Relaxed structures: amorphous SiO2/HfO2 with an oxide layer of 75% Ac and 25% Zr

Each slab has the added oxide between SiO2 below and HfO2 above. Learned potentials melted, quenched and relaxed it. DFT then relaxed only its middle, for up to 12 steps.

A slab (Ac6Hf24O109Si24Zr2), relaxed in r2SCAN:
165
Lattice="10.5 0 0 0 10.5 0 0 0 30" pbc="T T F"
O 9.98 6.447 5.293
O 8.835 9.25 5.314
O 1.002 4.284 5.639
O 8.344 1.584 5.721
Si 9.176 7.733 5.932
O 8.813 4.104 6.035
O 4.013 0.08 6.095
O 3.7 4.014 6.057
Si 10.143 5.045 6.134
O 7.734 7.048 6.124
O 5.351 8.254 6.088
Si 8.335 0.041 6.243
O 2.123 1.965 6.16
O 6.27 3.27 6.305
Si 2.203 3.553 6.465
O 1.362 9.98 6.519
Si 7.845 2.907 6.556
O 6.756 10.362 6.582
Si 2.582 0.539 6.747
O 5.545 5.747 6.675
Si 5.262 9.753 6.711
Si 6.294 7.138 6.805
Si 5.084 4.227 6.873
O 10.095 8.07 7.228
O 9.394 0.018 7.498
Si 0.196 9.522 7.584
O 10.331 5.324 7.736
O 1.98 3.914 8.053
O 7.871 2.614 8.171
O 2.798 0.661 8.347
O 4.989 9.603 8.298
O 4.756 4.007 8.443
O 6.611 7.559 8.352
Si 0.583 4.335 8.783
O 10.26 2.956 8.955
O 0.914 9.46 9.033
Si 6.026 8.758 9.24
Si 8.83 2.422 9.473
Si 2.067 10.45 9.616
O 9.046 0.886 9.896
O 7.229 9.557 9.943
Si 4.719 4.492 9.995
O 0.577 5.12 10.163
O 3.324 5.403 10.339
O 5.175 8.098 10.436
O 5.952 5.363 10.468
O 3.001 9.483 10.499
O 1.528 1.078 10.612
O 8.295 3.205 10.807
Si 8.424 10.219 10.807
O 4.498 3.163 10.953
Si 4.045 8.745 11.424
O 9.522 9.167 11.361
Si 0.118 5.481 11.637
O 9.569 6.681 11.772
Si 3.005 5.874 11.852
O 7.922 0.43 12.162
Si 1.564 1.414 12.198
O 3.52 7.383 12.163
O 2.233 2.906 12.329
Si 3.837 3.257 12.442
Si 8.438 3.679 12.366
O 1.491 5.856 12.407
O 9.98 4.263 12.491
Ac 6.249 6.583 12.456
O 4.881 9.53 12.519
Si 9.468 8.113 12.646
O 0.016 1.317 12.709
O 3.891 4.891 12.828
O 7.41 4.715 12.948
O 2.419 0.423 13.121
Si 8.993 0.992 13.248
O 7.986 8.041 13.307
O 4.585 2.38 13.533
O 8.388 2.49 13.49
O 0.137 8.191 13.735
Zr 4.562 0.373 13.991
O 9.127 0.197 14.601
O 6.303 0.387 14.767
Ac 10.43 5.847 15.083
Ac 1.077 10.437 15.24
O 3.51 9.868 15.361
O 2.084 2.083 15.841
Ac 7.301 2.449 15.927
O 4.602 4.366 16
Ac 7.512 9.003 15.987
O 8.772 4.373 16.141
O 4.707 7.532 16.1
O 9.168 7.265 16.278
O 1.964 5.838 16.598
Zr 3.475 2.903 16.874
Hf 3.886 5.944 16.895
O 5.108 1.829 16.955
O 8.373 0.5 17.153
Hf 3.845 9.053 17.166
O 5.569 9.858 17.449
O 1.947 9.944 17.515
Ac 8.652 5.743 18.175
O 3.395 4.506 18.434
O 3.354 7.325 18.511
O 7.065 7.545 18.479
O 0.295 4.285 18.603
O 7.065 2.238 18.74
Hf 5.378 0.875 18.806
O 3.388 1.946 18.818
O 0.213 6.993 18.78
O 0.08 1.487 18.971
Hf 1.682 5.635 18.997
Hf 8.629 0.688 19.084
Hf 1.879 0.513 19.246
O 3.883 9.941 19.355
O 9.221 9.39 19.649
O 6.832 10.275 19.775
O 8.72 4.259 20.246
Hf 7.138 8.319 20.225
Hf 0.039 3.142 20.294
O 5.369 4.377 20.332
Hf 3.638 3.34 20.391
Hf 0.021 8.121 20.385
Hf 3.456 8.245 20.376
O 1.603 9.452 20.423
Hf 7.008 3.283 20.491
O 1.835 4.335 20.582
O 5.224 1.832 20.78
O 1.877 6.94 20.799
O 5.295 7.545 20.799
O 1.824 1.821 20.876
O 8.771 1.811 20.862
O 8.747 7.136 20.863
O 0.035 3.014 22.494
O 3.533 3.012 22.498
O 7.038 3.017 22.5
O 0.039 8.263 22.507
O 3.548 8.266 22.505
O 7.044 8.268 22.51
O 0.04 0.489 22.689
O 3.539 0.49 22.695
O 7.04 0.493 22.701
O 0.039 5.742 22.693
O 3.539 5.743 22.692
O 7.039 5.743 22.7
Hf 1.788 1.607 22.979
Hf 5.288 1.608 22.986
Hf 8.791 1.608 22.982
Hf 1.79 6.859 22.987
Hf 5.291 6.86 22.992
Hf 8.791 6.862 22.992
Hf 0.037 4.272 24.077
Hf 3.536 4.272 24.079
Hf 7.038 4.273 24.084
Hf 0.041 9.526 24.085
Hf 3.541 9.524 24.087
Hf 7.041 9.526 24.091
O 1.786 2.983 24.448
O 1.788 0.176 24.51
O 5.287 0.175 24.515
O 8.794 0.177 24.512
O 5.287 2.983 24.453
O 8.788 2.984 24.451
O 1.788 5.422 24.508
O 5.285 5.422 24.515
O 8.79 5.423 24.512
O 1.793 8.234 24.456
O 5.291 8.236 24.461
O 8.791 8.235 24.464

A slab (Ac6Hf24O109Si24Zr2), relaxed in r2SCAN:
165
Lattice="10.5 0 0 0 10.5 0 0 0 30" pbc="T T F"
O 6.786 10.088 5.469
O 1.712 0.873 5.597
O 9.535 0.22 5.674
O 4.285 0.281 5.662
O 4.627 8.132 5.728
O 7.779 2.079 6.028
O 3.583 2.873 6.021
O 4.343 5.45 5.976
O 2.183 6.984 6.044
Si 5.308 9.598 6.08
Si 8.001 0.454 6.207
Si 3.167 1.306 6.23
Si 0.483 0.132 6.409
Si 3.774 6.914 6.44
O 9.868 6.897 6.353
O 8.024 4.979 6.62
O 0.832 9.074 6.682
Si 4.42 4.039 6.804
Si 0.841 7.464 6.832
Si 7.532 3.424 6.952
O 5.934 3.531 7.01
Si 8.569 6.41 7.243
O 7.524 7.674 7.484
O 5.565 9.463 7.677
O 7.997 10.326 7.736
O 3.092 1.121 7.835
O 0.487 0.898 7.856
O 3.866 6.94 8.084
Si 7.041 9.083 8.238
O 8.294 2.97 8.303
O 3.903 4.361 8.318
O 1.005 6.893 8.355
Si 1.804 0.98 8.8
O 9.058 6.115 8.753
Si 3.947 5.738 9.191
Si 10.455 6.422 9.482
O 1.785 10.094 9.621
O 2.067 2.197 9.834
O 6.826 8.876 9.821
Si 8.269 2.733 9.93
O 5.323 5.77 10.05
O 0.444 5.092 10.275
O 2.822 5.841 10.347
O 4.218 9.499 10.332
O 9.475 1.749 10.401
O 10.366 7.668 10.503
O 6.889 2.132 10.574
O 8.505 4.191 10.619
Si 2.761 9.884 10.87
Si 5.677 9.079 10.971
Si 2.964 2.333 11.196
O 4.533 2.751 11.177
Si 1.74 5.048 11.241
Si 5.523 6.192 11.63
O 3.02 0.76 11.728
Si 0.276 8.6 11.746
O 9.927 9.969 11.679
O 2.267 3.657 11.848
O 7.164 6.206 11.823
O 5.151 7.753 11.758
Si 9.808 1.147 11.89
Si 5.987 2.489 11.92
O 1.912 8.869 11.852
Si 8.009 4.851 11.99
O 6.192 10.004 12.135
O 0.673 1.649 12.539
O 6.932 3.76 12.573
O 1.352 5.853 12.614
O 4.697 5.414 12.729
O 8.649 1.372 12.982
O 9.246 5.212 13.01
O 10.211 7.76 13.045
O 5.695 1.741 13.31
Si 10.477 6.186 13.501
Ac 8.131 9.577 13.81
Ac 4.242 10.162 13.939
O 2.779 1.512 14.484
Zr 0.685 1.472 14.633
Ac 3.241 5.553 14.611
O 0.023 10.137 14.733
Ac 7.48 2.803 14.975
O 0.439 6.079 15.017
O 6.079 9.118 15.02
O 9.913 2.864 15.348
O 8.689 7.966 15.542
O 2.888 7.814 15.691
O 2.261 3.824 15.829
O 7.615 0.588 15.861
O 7.123 5.169 16.053
O 4.554 0.441 16.308
Zr 3.392 2.197 16.322
O 5.247 3.107 16.386
Ac 0.387 8.466 16.515
O 1.389 1.133 16.625
Hf 7.555 6.927 16.727
Hf 6.247 10.051 16.758
O 4.395 5.626 17.026
Ac 0.194 4.308 17.115
O 5.66 8.028 17.244
Hf 3.601 7.311 17.488
O 9.194 6.421 17.739
Hf 5.997 4.341 17.783
O 7.797 3.317 18.131
O 1.754 6.533 18.093
O 2.756 2.463 18.291
O 7.697 9.132 18.284
O 2.468 9.591 18.279
Hf 1.287 0.9 18.554
O 10.313 10.03 18.634
O 6.803 6.197 18.682
O 10.444 2.347 18.987
Hf 6.084 8.148 19.263
O 5.256 9.983 19.31
O 5.109 3.617 19.402
O 4.206 7.593 19.449
O 10.25 4.953 19.692
Hf 8.625 6.127 19.817
Hf 8.702 2.762 19.851
Hf 8.946 9.515 19.915
Hf 1.228 6.361 20.013
O 10.07 7.632 20.032
Hf 3.419 9.522 20
Hf 3.45 2.988 20.077
O 2.528 0.95 20.406
O 8.117 0.892 20.364
O 2.351 4.559 20.491
O 7.773 4.434 20.588
O 7.602 7.945 20.575
O 2.128 8.055 20.641
O 3.687 2.709 22.183
O 8.938 2.705 22.179
O 3.687 6.208 22.181
O 8.936 6.204 22.179
O 3.687 9.706 22.181
O 8.936 9.703 22.18
O 1.158 2.705 22.378
O 6.409 2.704 22.376
O 1.159 6.207 22.376
O 6.408 6.204 22.375
O 1.159 9.707 22.377
O 6.407 9.705 22.375
Hf 2.271 0.956 22.666
Hf 7.521 0.955 22.661
Hf 2.272 4.458 22.665
Hf 7.522 4.455 22.662
Hf 2.273 7.957 22.664
Hf 7.521 7.955 22.662
Hf 4.936 2.705 23.767
Hf 10.184 2.704 23.765
Hf 4.935 6.204 23.765
Hf 10.184 6.204 23.765
Hf 4.935 9.704 23.766
Hf 10.185 9.704 23.766
O 3.637 0.958 24.14
O 8.887 0.957 24.137
O 3.637 4.461 24.141
O 8.887 4.456 24.138
O 3.638 7.957 24.14
O 8.887 7.955 24.137
O 0.829 0.954 24.189
O 6.08 0.954 24.188
O 0.828 4.455 24.187
O 6.08 4.454 24.187
O 0.829 7.955 24.189
O 6.081 7.954 24.185

A slab (Ac6Hf24O109Si24Zr2), relaxed in r2SCAN:
165
Lattice="10.5 0 0 0 10.5 0 0 0 30" pbc="T T F"
O 10.209 9.089 5.496
O 7.659 10.104 5.486
O 9.969 1.146 5.583
O 5.818 1.536 5.601
O 5.078 9.391 5.561
O 4.571 6.675 5.677
O 2.568 8.235 5.696
O 1.618 2.688 5.846
O 4.926 4.071 6.048
Si 9.177 10.267 6.016
Si 6.171 0 6.062
O 2.42 5.132 6.087
O 7.561 3.459 6.236
Si 4.148 8.184 6.15
Si 1.2 8.951 6.21
O 1.77 10.483 6.222
Si 0.911 1.338 6.352
Si 6.017 2.934 6.44
Si 4.015 5.354 6.465
Si 1.333 4.062 6.681
O 10.188 4.301 6.688
Si 8.727 3.839 7.325
O 0.701 8.116 7.514
O 6.209 0.022 7.692
O 9.097 10.41 7.656
O 4.386 8.223 7.773
O 0.667 1.459 7.952
O 5.759 2.565 8.011
O 4.184 5.686 8.074
O 1.819 3.884 8.203
O 8.077 5.046 8.186
O 8.884 2.545 8.298
Si 9.695 1.157 8.542
Si 5.887 1.155 8.802
Si 4.749 7.035 8.833
O 6.361 6.863 9.043
Si 0.97 7.788 9.049
O 0.136 6.269 9.066
Si 1.478 5.325 9.195
O 2.352 6.813 9.221
O 4.408 0.754 9.419
Si 7.285 5.598 9.463
O 6.978 1.172 9.994
O 9.896 0.898 10.086
O 6.388 4.455 10.189
O 0.65 8.8 10.211
O 4.537 7.493 10.438
O 8.376 6.164 10.503
O 2.504 2.316 10.561
O 1.395 4.68 10.698
Si 3.799 1.367 10.785
O 3.887 4.635 11.015
O 5.897 9.633 11.175
O 4.965 2.394 11.258
Si 2.575 3.728 11.348
Si 6.876 0.402 11.427
Si 5.354 3.989 11.36
Si 5.442 8.142 11.624
Si 9.621 0.804 11.673
O 8.339 10.251 11.745
Si 0.408 8.763 11.844
O 3.396 0.33 11.968
Si 8.321 6.742 11.995
O 6.88 7.496 12.176
O 9.635 7.777 12.155
O 0.263 10.303 12.291
O 9.38 2.153 12.434
O 1.694 8.189 12.622
O 6.559 1.123 12.826
O 5.887 4.283 12.812
O 2.325 3.612 12.929
O 4.622 8.3 13.016
O 8.659 5.62 13.072
Ac 0.676 5.526 13.197
Hf 3.063 9.575 13.422
Ac 7.755 3.288 13.922
Ac 6.903 9.716 14.336
O 1.849 0.007 14.697
O 10.213 3.936 14.747
O 4.449 10.481 14.81
Ac 3.079 2.237 15.013
O 1.688 6.309 15.125
O 7.219 1.196 15.67
O 10.432 8.637 15.834
O 6.54 4.681 15.867
O 5.73 8.447 15.958
O 0.811 1.971 16.103
Si 10.489 3.375 16.228
Hf 0.308 6.779 16.433
Hf 0.774 10.286 16.444
O 9.012 6.018 16.515
Ac 4.718 6.295 16.492
O 3.513 4.03 16.718
O 2.78 8.7 16.84
Zr 4.541 9.809 16.842
O 9.005 3.079 16.915
O 0.762 4.569 17.083
O 3.224 0.945 17.238
O 9.389 0.164 17.342
Hf 7.756 4.746 17.33
Hf 7.787 1.351 17.541
O 6.157 0.066 18.179
O 6.701 3.028 18.327
Zr 2.459 4.313 18.311
O 6.606 6.119 18.294
O 0.763 7.14 18.336
O 1.271 10.009 18.453
O 3.142 6.19 18.551
O 4.619 8.445 18.568
O 1.111 2.695 18.688
Hf 2.58 8.236 18.851
Hf 2.436 1.172 19.125
O 3.722 2.851 19.418
O 8.87 1.708 19.539
O 9.071 4.9 19.64
Ac 9.757 9.905 19.859
O 3.461 10.143 19.938
Hf 5.643 2.905 20.005
O 8.961 7.535 20.015
Hf 5.423 9.761 19.987
Hf 10.236 2.98 20.121
Hf 0.085 6.377 20.099
Hf 7.324 6.374 20.078
O 1.126 4.652 20.511
O 6.216 1.099 20.613
O 0.977 1.214 20.648
O 1.31 8.03 20.591
O 6.471 8.155 20.614
O 6.442 4.613 20.665
O 5.131 2.876 22.267
O 10.38 2.874 22.263
O 5.134 6.375 22.266
O 10.385 6.377 22.265
O 5.134 9.878 22.267
O 10.383 9.879 22.266
O 2.409 2.876 22.465
O 7.659 2.875 22.462
O 2.412 6.374 22.464
O 7.662 6.375 22.46
O 2.412 9.876 22.463
O 7.66 9.876 22.47
Hf 1.298 1.125 22.748
Hf 1.298 4.625 22.75
Hf 6.547 4.625 22.749
Hf 1.3 8.125 22.749
Hf 6.548 1.125 22.752
Hf 6.549 8.125 22.751
Hf 3.883 2.875 23.854
Hf 9.135 2.874 23.85
Hf 3.886 6.374 23.853
Hf 9.134 6.374 23.851
Hf 3.885 9.876 23.852
Hf 9.138 9.874 23.854
O 5.182 1.127 24.225
O 10.433 1.126 24.223
O 5.181 4.624 24.223
O 10.43 4.625 24.221
O 5.182 8.123 24.224
O 10.432 8.127 24.222
O 2.74 1.126 24.276
O 7.992 1.127 24.278
O 2.739 4.626 24.278
O 7.99 4.625 24.273
O 2.742 8.126 24.275
O 7.991 8.123 24.277

A slab (Ac6Hf24O109Si24Zr2), relaxed in r2SCAN:
165
Lattice="10.5 0 0 0 10.5 0 0 0 30" pbc="T T F"
O 7.376 3.233 5.084
O 6.539 0.26 5.492
Si 7.037 1.801 5.869
O 9.09 5.178 5.984
O 6.461 5.6 6.038
Si 7.638 4.477 6.125
O 8.537 1.467 6.397
O 4.227 7.091 6.498
O 10.352 9.984 6.453
O 5.668 2.308 6.609
O 6.605 8.215 6.556
O 0.634 2.072 6.677
O 10.481 7.232 6.712
Si 6.073 9.755 6.708
O 4.453 9.65 6.845
Si 5.798 6.813 6.867
Si 9.944 0.983 6.983
O 2.06 8.692 6.979
O 3.15 3.108 7.074
O 0.946 4.693 7.086
Si 10.15 5.696 7.109
Si 0.469 8.68 7.229
Si 3.575 8.362 7.315
Si 1.544 3.213 7.415
O 7.687 3.846 7.623
Si 4.573 2.698 7.735
O 6.627 10.364 8.124
O 5.784 6.479 8.474
O 9.738 0.863 8.584
O 5.279 3.87 8.649
O 9.519 5.755 8.603
O 4.537 1.378 8.691
O 0.088 8.867 8.811
O 3.736 7.984 8.904
O 1.504 2.949 9.003
Si 6.876 3.673 9.007
Si 5.978 0.838 9.256
O 6.923 2.14 9.572
Si 10.283 10.256 9.608
Si 4.85 7.08 9.676
O 7.46 4.737 9.986
Si 8.847 5.595 10.096
O 1.132 0.427 10.269
Si 1.717 2.009 10.364
O 4.115 5.919 10.506
O 5.867 0.104 10.669
O 9.114 9.993 10.656
O 5.683 7.952 10.789
O 9.814 4.596 10.891
O 3.168 1.828 10.994
O 8.418 6.792 11.061
O 1.836 5.117 11.309
O 0.811 2.671 11.548
Si 3.022 6.138 11.728
Si 5.852 9.322 11.686
Si 0.57 4.254 11.796
O 2.665 7.65 12
Si 8.693 10.068 12.204
Ac 4.912 2.877 12.365
O 7.341 9.128 12.379
O 6.439 4.72 12.453
O 8.279 1.113 12.555
Zr 7.214 6.376 12.748
O 4.766 9.65 12.773
Ac 2.453 9.939 12.802
O 3.747 5.329 13.002
O 9.916 9.556 13.099
O 0.318 4.519 13.364
O 3.751 1.617 14.042
O 5.643 6.988 14.026
Si 8.08 1.741 14.053
O 8.526 5.776 14.084
O 6.475 1.905 14.276
O 8.797 3.163 14.276
Si 9.554 4.588 14.409
Si 4.359 6.072 14.358
O 0.341 7.229 14.366
O 3.114 6.835 15.044
O 8.829 0.712 15.059
Zr 10.175 8.976 15.058
O 1.544 9.813 15.103
O 4.779 4.851 15.385
Hf 4.907 1.359 15.596
Hf 1.313 6.253 15.74
O 10.32 4.747 15.842
O 8.603 8.728 16.381
O 2.399 4.508 16.545
O 3.895 10.396 16.462
O 6.449 0.416 16.682
Si 4.008 4.395 16.769
O 0.687 7.816 16.798
O 4.367 2.784 16.918
Hf 8.425 0.498 17.038
Hf 2.084 9.692 17.11
O 10.468 10.349 17.116
Ac 5.706 8.58 17.27
Ac 0.689 2.724 17.512
O 3.323 8.108 17.567
O 8.842 2.157 18.011
O 4.522 5.219 18.062
Hf 9.747 8.376 18.188
O 2.125 0.74 18.586
O 8.588 6.798 18.611
O 8.206 9.783 18.654
O 1.466 5.882 18.963
O 1.256 8.835 18.983
Ac 4.581 1.688 19.336
Hf 2.747 7.342 19.311
O 5.263 9.837 19.257
O 4.911 7.191 19.617
O 0.319 3.315 19.73
O 6.113 3.516 19.739
O 3.297 3.703 20.053
Hf 4.936 5.071 20.11
O 9.697 8.477 20.335
Ac 8.374 3.189 20.417
Hf 1.54 4.659 20.526
Hf 1.613 10.276 20.462
Hf 8.485 6.858 20.558
Hf 8.39 10.054 20.631
O 3.017 8.735 20.781
Hf 5.096 8.776 20.84
O 10.197 0.607 20.983
O 7.003 0.972 21.011
O 6.813 5.769 21.026
O 3.165 6.021 21.047
O 7.11 8.465 20.956
O 3.155 0.822 21.108
O 10.123 5.758 21.087
O 1.5 4.648 22.703
O 4.994 4.649 22.702
O 8.497 4.654 22.698
O 1.495 9.9 22.7
O 5.003 9.901 22.698
O 8.493 9.902 22.701
O 1.496 1.924 22.9
O 5 1.925 22.894
O 8.498 1.93 22.885
O 1.5 7.174 22.896
O 4.997 7.176 22.892
O 8.497 7.177 22.893
Hf 3.247 0.812 23.183
Hf 6.749 0.809 23.183
Hf 10.245 0.812 23.184
Hf 3.248 6.059 23.188
Hf 6.746 6.061 23.183
Hf 10.247 6.063 23.183
Hf 1.497 3.397 24.288
Hf 4.999 3.394 24.285
Hf 8.497 3.396 24.279
Hf 1.497 8.646 24.284
Hf 4.999 8.646 24.283
Hf 8.496 8.646 24.284
O 3.249 2.247 24.711
O 6.752 2.245 24.708
O 10.242 2.248 24.711
O 3.247 4.688 24.662
O 6.746 4.686 24.653
O 10.245 4.689 24.655
O 3.249 7.498 24.711
O 6.746 7.495 24.71
O 10.247 7.498 24.709
O 3.247 9.939 24.652
O 6.746 9.938 24.659
O 10.242 9.939 24.656

A slab (Ac6Hf24O109Si24Zr2), relaxed in r2SCAN:
165
Lattice="10.5 0 0 0 10.5 0 0 0 30" pbc="T T F"
O 6.931 1.698 5.345
O 6.355 4.455 5.575
O 7.755 9.486 5.569
O 8.863 3.273 5.694
O 6.727 7.056 5.845
O 9.401 7.14 5.932
Si 7.271 3.165 5.989
Si 6.895 0.259 6.147
O 5.298 10.439 6.149
O 0.881 2.665 6.182
Si 8.002 7.991 6.231
O 4.234 6.1 6.26
Si 5.842 5.8 6.39
O 1.516 6.285 6.398
O 3.029 1.208 6.767
Si 10.006 3.238 6.832
O 3.01 3.944 6.79
Si 10.464 6.344 6.939
Si 2.876 5.554 6.983
Si 2.219 2.569 7.101
O 10.113 4.796 7.277
Si 4.367 0.51 7.353
O 7.133 3.147 7.602
O 7.339 0.576 7.706
O 8.03 8.326 7.816
O 6.109 5.636 7.977
O 9.803 2.257 8.15
O 5.075 1.674 8.255
O 4.183 9.731 8.315
O 10.271 7.116 8.362
Si 6.678 1.872 8.473
O 2.779 5.827 8.583
O 1.797 2.549 8.681
Si 8.895 7.682 9.021
Si 0.363 2.531 9.389
Si 6.218 6.493 9.352
O 5.84 8.075 9.357
Si 4.497 8.928 9.642
O 7.83 6.542 9.675
Si 3.36 6.292 9.996
O 3.315 7.892 9.968
O 7.006 1.982 10.068
O 0.186 3.984 10.124
O 9.306 8.637 10.248
O 4.95 5.859 10.254
O 0.394 1.285 10.42
O 4.598 9.916 10.9
O 2.179 5.856 11.03
Si 1.185 4.56 11.298
O 2.28 3.353 11.399
O 7.588 10.273 11.359
Si 7.476 1.388 11.517
Si 8.775 9.216 11.686
Si 10.362 1.159 11.942
O 8.96 2 11.897
O 2.138 9.281 12.049
Si 3.515 10.033 12.114
O 10.022 10.118 12.305
O 3.402 1.136 12.372
O 0.338 4.971 12.592
Si 2.494 2.399 12.67
O 6.598 1.699 12.846
O 8.491 8.077 12.761
O 0.92 1.864 13.002
Ac 0.875 7.536 13.214
O 4.329 9.393 13.411
O 3.146 3.338 13.799
O 2.653 5.997 14.167
Si 7 1.276 14.405
Si 3.639 4.762 14.494
O 5.177 5.259 14.541
Ac 6.654 7.729 14.493
O 8.606 1.6 14.655
Ac 9.961 3.815 14.698
O 6.763 10.223 14.794
Si 3.619 9.44 14.864
O 2.097 8.884 15.02
O 8.241 5.563 15.364
O 3.351 0.43 15.505
O 6.201 2.129 15.542
O 0.183 7.088 15.508
O 4.571 8.563 15.828
O 3.298 4.334 16.074
O 0.912 2.013 16.309
O 10.152 10.032 16.329
Zr 1.533 10.341 16.606
Hf 8.973 1.052 16.675
Ac 2.65 6.78 16.68
O 7.579 7.786 16.726
O 8.687 3.123 16.798
Ac 6.303 4.395 16.757
Hf 9.288 6.58 16.755
O 0.359 4.799 16.876
Ac 5.265 0.358 17.103
Zr 2.539 2.875 17.27
O 7.676 10.493 17.744
O 4.843 6.171 17.885
O 2.019 8.84 17.893
O 4.572 2.809 17.962
O 2.518 0.964 18.11
Hf 10.001 3.709 18.307
O 8.653 5.259 18.351
O 9.658 1.633 18.537
O 9.347 7.677 18.644
Hf 7.56 8.645 18.628
O 5.55 8.699 18.897
O 1.653 3.407 18.954
O 1.94 6.406 19.035
O 6.306 4.488 19.433
O 5.427 0.879 19.46
Hf 5.205 6.176 19.779
Hf 5.231 2.886 19.922
Hf 1.845 8.401 19.872
O 0.576 9.986 19.985
Hf 1.853 1.06 20.123
Hf 9.106 6.266 20.127
O 10.351 4.663 20.175
Hf 8.82 0.895 20.258
O 3.881 4.638 20.285
O 7.556 9.801 20.348
Hf 1.909 5.026 20.369
O 7.176 7.063 20.363
O 3.204 9.929 20.358
Hf 5.212 9.803 20.52
O 7.323 2.157 20.668
O 3.726 7.449 20.711
O 0.127 1.954 20.797
O 3.51 2.135 20.772
O 0.258 7.3 20.778
O 1.918 0.765 22.332
O 5.42 0.765 22.331
O 8.916 0.759 22.329
O 1.912 6.014 22.33
O 5.419 6.016 22.327
O 8.921 6.009 22.328
O 1.919 3.29 22.52
O 5.418 3.291 22.518
O 8.918 3.285 22.524
O 1.918 8.54 22.521
O 5.418 8.542 22.519
O 8.919 8.536 22.52
Hf 0.168 2.171 22.812
Hf 3.668 2.174 22.813
Hf 7.167 2.172 22.814
Hf 0.167 7.42 22.814
Hf 3.666 7.426 22.81
Hf 7.167 7.423 22.808
Hf 1.917 4.758 23.912
Hf 5.418 4.759 23.909
Hf 8.918 4.757 23.912
Hf 1.918 10.007 23.913
Hf 5.419 10.008 23.912
Hf 8.918 10.005 23.912
O 0.166 0.797 24.284
O 3.668 0.799 24.283
O 7.168 0.799 24.288
O 0.169 3.606 24.338
O 3.668 3.609 24.338
O 7.165 3.609 24.338
O 0.165 6.047 24.288
O 3.666 6.049 24.28
O 7.167 6.05 24.28
O 0.168 8.856 24.34
O 3.669 8.857 24.34
O 7.167 8.857 24.335
